Relaxed structures: amorphous Si71Al29 oxynitride with 30% N

A learned potential made each cell by melting and quenching, and DFT then relaxed it at 0 K.

A cell of the glass, with its volume free (Al11N19O44Si28), relaxed in r2SCAN+rVV10:
102
Lattice="10.7747 0 0 0 10.7747 0 0 0 10.7747" pbc="T T T"
N 8.041 1.36 0.064
N 1.293 1.865 0.078
O 5.692 9.943 0.274
O 0.366 7.779 0.418
O 5.668 4.53 0.622
Si 1.543 8.863 0.626
Si 4.683 3.248 0.869
O 8.473 3.941 0.925
O 3.025 8.245 1.001
N 5.426 1.825 1.245
Si 8.462 2.371 1.405
O 3.564 10.581 1.519
Si 0.772 2.378 1.586
O 10.021 2.089 1.749
O 1.111 3.971 1.719
O 1.066 9.786 1.935
O 2.897 5.988 2.054
Si 4.797 0.639 2.239
O 3.633 3.437 2.172
Si 2.424 4.568 2.441
Al 3.688 7.445 2.519
O 5.425 7.353 2.619
O 7.878 2.173 2.929
O 1.393 1.681 3.016
Al 2.479 10.405 3.005
O 6.027 10.718 2.98
Al 10.491 9.574 3.142
O 9.264 10.731 3.074
O 10.088 7.928 3.209
O 3.743 0.961 3.559
O 3.106 8.834 3.611
O 7.509 8.75 3.783
Si 6.252 7.716 3.942
Si 8.648 1.149 3.954
Al 3.23 2.581 4.075
O 2.413 4.213 4.059
O 1.087 6.292 4.164
Si 6.592 10.033 4.325
Si 10.507 7.058 4.468
N 0.986 10.345 4.537
Si 0.73 1.267 4.55
O 9.997 1.803 4.738
O 3.797 6.784 4.714
O 6.68 6.463 4.903
N 5.406 8.925 4.945
O 9.397 5.997 5.018
N 7.536 0.507 5.115
O 4.52 3.131 5.072
Al 2.432 5.737 5.055
Si 3.8 8.405 5.128
O 1.929 1.994 5.445
O 0.055 8.084 5.71
Si 1.158 9.253 5.957
O 8.395 3.923 6.409
Si 9.179 5.297 6.439
N 2.718 8.744 6.367
Si 4.976 3.482 6.515
Si 6.467 6.271 6.468
O 5.839 4.801 6.697
Si 7.861 0.215 6.804
O 2.303 5.55 6.752
O 8.933 9.824 6.862
O 3.918 0.738 7.054
Al 2.593 1.827 7.122
O 6.003 2.349 7.113
O 5.531 7.303 7.233
O 10.527 5.214 7.289
O 8.01 6.341 7.271
O 6.373 10.48 7.3
O 0.797 9.737 7.507
O 3.666 3.358 7.572
Al 7.593 3.091 7.713
Si 5.346 0.847 7.763
N 8.338 1.425 7.94
Si 1.2 5.646 7.92
Al 9.946 9.603 8.21
Al 2.362 8.602 8.338
N 1.404 1.645 8.418
N 1.13 7.131 8.71
Si 5.061 7.165 8.82
Si 3.411 4.243 9.068
N 1.694 4.398 9.064
N 4.564 5.471 9.108
Si 8.21 6.915 9.08
N 9.299 8.205 9.125
N 7.343 4.115 9.238
N 4.022 8.396 9.171
O 5.379 1.182 9.295
Si 0.873 2.936 9.45
O 10.236 0.198 9.481
Si 9.066 1.469 9.474
N 9.92 3.03 9.547
N 6.605 6.773 9.638
Si 1.177 0.547 9.726
Si 10.553 7.19 9.778
Si 6.094 5.106 9.912
N 9.382 5.867 9.858
N 1.926 9.83 10.019
Si 8.836 4.266 10.13
O 3.747 3.244 10.294
Al 6.285 0.751 10.727
Al 4.08 9.408 10.737

A cell of the glass, with its volume free (Al11N19O44Si28), relaxed in r2SCAN+rVV10:
102
Lattice="10.745 0 0 0 10.745 0 0 0 10.745" pbc="T T T"
O 10.204 0.564 0.042
O 6.103 5.98 0.215
N 7.599 3.755 0.443
N 4.171 9.862 0.426
N 5.698 1.689 0.495
O 3.834 3.701 0.611
Si 9.149 4.238 0.637
N 1.668 5.5 0.804
N 7.767 7.938 0.92
O 10.32 3.16 1.024
Si 10.606 1.535 1.312
O 10.537 7.397 1.448
Si 4.849 2.752 1.53
Si 3.078 4.839 1.463
Al 6.68 4.973 1.554
O 1.433 1.262 1.689
O 8.774 5.511 1.686
Si 1.271 6.832 1.819
Si 8.993 7.204 1.836
Si 3.705 9.095 1.786
O 4.055 6.061 1.889
N 2.248 8.235 2.062
O 3.893 1.87 2.444
O 5.736 3.754 2.375
Al 6.932 8.585 2.424
O 9.801 1.247 2.679
N 5.032 8.365 2.712
Si 2.561 1.138 2.839
O 2.692 4.194 2.93
O 6.835 10.25 2.871
O 6.4 6.108 3.048
Si 4.836 6.71 3.144
N 3.217 10.303 3.112
O 1.272 6.285 3.419
N 8.51 7.783 3.414
Si 1.949 9.104 3.571
Al 5.092 10.328 3.755
N 0.405 9.614 3.875
Al 10.413 0.498 4.1
Si 2.367 5.273 4.089
O 1.86 1.597 4.255
N 5.857 1.255 4.374
Al 7.789 6.292 4.371
Al 7.266 0.14 4.479
N 3.901 6.171 4.597
Al 9.656 8.777 4.564
O 8.607 4.833 4.688
O 2.727 8.502 4.85
O 5.997 9.458 5.107
O 3.944 3.132 5.161
N 8.922 10.561 5.171
Si 5.412 2.453 5.406
O 1.861 4.54 5.428
N 6.64 6.734 5.701
O 0.081 1.314 5.779
O 6.304 3.855 5.8
O 9.96 7.668 5.849
Si 1.748 1.433 5.898
Si 3.274 7.393 5.867
Al 5.344 5.447 5.99
Al 8.183 3.99 6.128
Si 6.093 8.235 6.222
O 2.391 0.018 6.291
O 8.42 2.248 6.304
Si 3.028 3.842 6.354
Si 9.32 0.946 6.462
O 5.124 1.655 6.817
N 1.914 6.946 6.769
N 4.575 7.776 6.889
Si 0.339 7.68 6.977
N 2.239 2.544 7.13
O 4.057 4.854 7.069
O 7.044 9.046 7.316
O 0.653 9.219 7.419
O 8.829 4.785 7.574
Si 1.966 10.092 7.742
O 9.568 0.518 7.992
Si 5.28 1.631 8.359
Si 1.796 6.319 8.383
N 0.029 6.757 8.387
O 3.239 9.524 8.465
O 1.428 0.571 8.652
O 1.726 4.761 8.672
Si 9.393 5.793 8.679
Al 4.139 8.082 8.687
Si 2.203 1.975 8.795
Si 6.824 9.551 8.819
O 6.139 2.889 8.908
N 5.79 0.129 9.035
O 3.816 1.587 9.219
O 8.143 6.642 9.301
O 2.965 6.975 9.293
O 5.989 8.215 9.494
Si 9.134 0.41 9.563
O 8.239 9.782 9.578
O 8.161 1.64 9.808
O 1.479 2.691 10.014
O 9.968 4.853 10.039
Al 1.037 4.358 10.219
Si 6.929 2.523 10.312
Si 7.021 7.129 10.372
Si 4.875 0.379 10.487

A cell of the glass, with its volume free (Al11N19O44Si28), relaxed in r2SCAN+rVV10:
102
Lattice="10.7464 0 0 0 10.7464 0 0 0 10.7464" pbc="T T T"
Si 8.503 5.802 0.103
N 7.401 7.138 0.146
Si 8.622 10.507 0.104
Si 3.642 6.623 0.314
Si 10.223 8.097 0.312
O 1.002 8.573 0.333
O 8.145 2.782 0.507
Al 4.869 4.361 0.503
O 3.742 2.962 0.757
O 9.636 0.685 0.916
O 4.203 7.959 1.02
O 3.836 10.739 0.98
O 0.921 2.578 1.055
O 3.405 5.275 1.195
Al 2.172 3.774 1.341
O 7.628 9.783 1.338
O 6.172 4.196 1.567
O 8.832 5.297 1.562
Si 7.797 8.047 1.569
Si 0.131 1.362 1.741
Al 4.344 1.597 1.747
O 9.435 7.981 1.732
Si 7.123 2.916 1.814
N 6.176 1.464 1.887
Si 4.154 9.333 1.925
O 1.172 0.178 1.97
O 1.264 4.725 2.483
Si 6.768 0.048 2.595
O 7.051 7.45 2.835
N 5.57 9.593 2.839
O 2.976 9.107 2.941
O 3.362 1.984 3.125
Al 9.04 4.676 3.12
O 10.271 1.708 3.244
N 8.061 3.168 3.205
Al 1.583 9.998 3.307
N 7.915 0.368 3.867
O 0.595 8.716 3.943
Si 8.806 1.852 3.983
Si 6.067 8.231 3.964
Si 1.035 4.726 4.052
O 4.827 7.288 4.328
N 10.164 5.189 4.425
Si 2.657 1.974 4.56
O 1.601 3.248 4.593
O 2.152 0.336 4.734
O 1.855 6.121 4.677
Si 1.218 7.642 4.926
O 5.748 0.613 5.132
N 6.981 8.78 5.201
Si 7.122 10.395 5.304
O 4.119 4.854 5.406
Al 3.802 6.595 5.535
O 9.058 2.297 5.553
O 2.587 8.221 5.631
N 3.663 2.156 5.946
Al 9.953 5.86 6.125
O 0.046 7.509 6.095
Al 2.693 9.936 6.086
Si 4.864 0.973 6.41
Si 3.645 3.805 6.504
O 7.762 4.441 6.734
O 7.623 0.091 6.776
Si 8.914 3.249 6.859
O 2.142 4.213 6.968
N 4.215 10.246 7.017
O 1.318 10.095 7.134
N 10.272 4.3 7.158
O 3.922 6.654 7.356
Al 10.669 8.872 7.381
O 5.732 1.715 7.555
O 0.866 2 7.622
O 9.12 6.507 7.613
Si 0.94 3.61 7.824
N 4.484 4 8.024
Si 7.82 5.512 7.992
N 9.882 10.468 7.95
Si 8.421 0.547 8.078
Si 0.63 0.498 8.189
N 8.548 2.291 8.214
N 6.416 6.315 8.187
Si 4.82 5.668 8.287
Si 4.455 9.304 8.41
O 0.667 7.891 8.597
Si 4.953 2.503 8.729
Al 10.218 5.382 8.947
N 5.786 8.803 9.18
O 3.864 1.484 9.32
O 0.863 4.331 9.292
N 3.048 9.3 9.339
N 8.447 4.843 9.461
Si 6.217 7.286 9.636
O 1.237 0.486 9.672
N 7.731 0.58 9.697
Si 7.714 2.36 9.749
Si 1.823 8.215 9.674
O 6.115 2.951 9.795
Al 2.906 0.247 10.115
N 4.912 5.999 10.063
O 2.389 6.754 10.08
O 9.314 9.171 10.247
O 10.022 6.567 10.403
